Relaxed structures: FrK2As

Films of FrK2As with (110) faces were cut to different thicknesses. Each has the bulk's composition, and bare surfaces. Indices refer to the conventional cell of the ordered crystal (Fm-3m). The in-plane lattice was held at the bulk's, and all atoms relaxed.

FrK2As (Fm-3m), relaxed in PBEsol:
{"group": "Fm-3m", "cell": {"a": 8.298}, "sites": [["As", "4b", 0, 0, 0.5], ["Fr", "4a", 0, 0, 0], ["K", "8c", 0.25, 0.25, 0.25]]}

FrK2As (Fm-3m), relaxed in r2SCAN+D4:
{"group": "Fm-3m", "cell": {"a": 8.338}, "sites": [["As", "4b", 0, 0, 0.5], ["Fr", "4a", 0, 0, 0], ["K", "8c", 0.25, 0.25, 0.25]]}

The (110) surface of FrK2As (Fm-3m), 5.9 Å film, relaxed in r2SCAN:
8
Lattice="5.9235 0 0 0 8.3771 0 0 0 15.9337" pbc="T T F"
Fr 2.962 4.189 5.99
K 0 1.673 6.567
K 0 6.704 6.567
As 2.962 0 7.301
As 0 4.189 8.633
K 2.962 2.515 9.367
K 2.962 5.862 9.367
Fr 0 0 9.943

The (110) surface of FrK2As (Fm-3m), 5.9 Å film, relaxed in PBEsol:
8
Lattice="5.8673 0 0 0 8.2976 0 0 0 15.9337" pbc="T T F"
Fr 2.934 4.149 6.043
K 0 1.671 6.541
K 0 6.626 6.541
As 2.934 0 7.334
As 0 4.149 8.599
K 2.934 2.477 9.393
K 2.934 5.82 9.393
Fr 0 0 9.891

The (110) surface of FrK2As (Fm-3m), 5.9 Å film, relaxed in r2SCAN+D4:
8
Lattice="5.8962 0 0 0 8.3385 0 0 0 15.9337" pbc="T T F"
Fr 2.948 4.169 6.003
K 0 1.669 6.557
K 0 6.67 6.557
As 2.948 0 7.292
As 0 4.169 8.642
K 2.948 2.501 9.376
K 2.948 5.838 9.376
Fr 0 0 9.931

The (110) surface of FrK2As (Fm-3m), 8.8 Å film, relaxed in r2SCAN:
12
Lattice="5.9235 0 0 0 8.3771 0 0 0 18.8674" pbc="T T F"
K 0 1.687 6.14
K 0 6.69 6.14
Fr 2.962 4.189 6.536
As 2.962 0 6.7
Fr 0 0 9.434
K 2.962 2.048 9.434
As 0 4.189 9.434
K 2.962 6.329 9.434
As 2.962 0 12.168
Fr 2.962 4.189 12.331
K 0 1.687 12.728
K 0 6.69 12.728

The (110) surface of FrK2As (Fm-3m), 8.8 Å film, relaxed in PBEsol:
12
Lattice="5.8673 0 0 0 8.2976 0 0 0 18.8674" pbc="T T F"
K 0 1.685 6.156
K 0 6.612 6.156
Fr 2.934 4.149 6.522
As 2.934 0 6.741
Fr 0 0 9.434
K 2.934 2.046 9.434
As 0 4.149 9.434
K 2.934 6.252 9.434
As 2.934 0 12.126
Fr 2.934 4.149 12.345
K 0 1.685 12.712
K 0 6.612 12.712

The (110) surface of FrK2As (Fm-3m), 8.8 Å film, relaxed in r2SCAN+D4:
12
Lattice="5.8962 0 0 0 8.3385 0 0 0 18.8674" pbc="T T F"
K 0 1.683 6.142
K 0 6.656 6.142
Fr 2.948 4.169 6.539
As 2.948 0 6.704
Fr 0 0 9.434
K 2.948 2.042 9.434
As 0 4.169 9.434
K 2.948 6.296 9.434
As 2.948 0 12.163
Fr 2.948 4.169 12.328
K 0 1.683 12.726
K 0 6.656 12.726

The (110) surface of FrK2As (Fm-3m), 11.7 Å film, relaxed in r2SCAN:
16
Lattice="5.9235 0 0 0 8.3771 0 0 0 21.801" pbc="T T F"
Fr 2.962 4.189 5.859
K 0 1.712 6.246
K 0 6.665 6.246
As 2.962 0 6.744
As 0 4.189 8.735
K 2.962 2.281 9.094
K 2.962 6.096 9.094
Fr 0 0 9.532
Fr 2.962 4.189 12.269
K 0 1.907 12.707
K 0 6.47 12.707
As 2.962 0 13.066
As 0 4.189 15.057
K 2.962 2.476 15.555
K 2.962 5.901 15.555
Fr 0 0 15.942

The (110) surface of FrK2As (Fm-3m), 11.7 Å film, relaxed in PBEsol:
16
Lattice="5.8673 0 0 0 8.2976 0 0 0 21.801" pbc="T T F"
Fr 2.934 4.149 5.77
K 0 1.702 6.124
K 0 6.595 6.124
As 2.934 0 6.745
As 0 4.149 8.491
K 2.934 2.323 9.015
K 2.934 5.975 9.015
Fr 0 0 9.394
Fr 2.934 4.149 12.407
K 0 1.826 12.786
K 0 6.472 12.786
As 2.934 0 13.31
As 0 4.149 15.056
K 2.934 2.446 15.677
K 2.934 5.851 15.677
Fr 0 0 16.031

The (110) surface of FrK2As (Fm-3m), 11.7 Å film, relaxed in r2SCAN+D4:
16
Lattice="5.8962 0 0 0 8.3385 0 0 0 21.801" pbc="T T F"
Fr 2.948 4.169 6.051
K 0 1.716 6.27
K 0 6.623 6.27
As 2.948 0 6.802
As 0 4.169 8.867
K 2.948 2.226 9.223
K 2.948 6.112 9.223
Fr 0 0 9.505
Fr 2.948 4.169 12.297
K 0 1.943 12.578
K 0 6.396 12.578
As 2.948 0 12.934
As 0 4.169 14.999
K 2.948 2.453 15.531
K 2.948 5.885 15.531
Fr 0 0 15.75
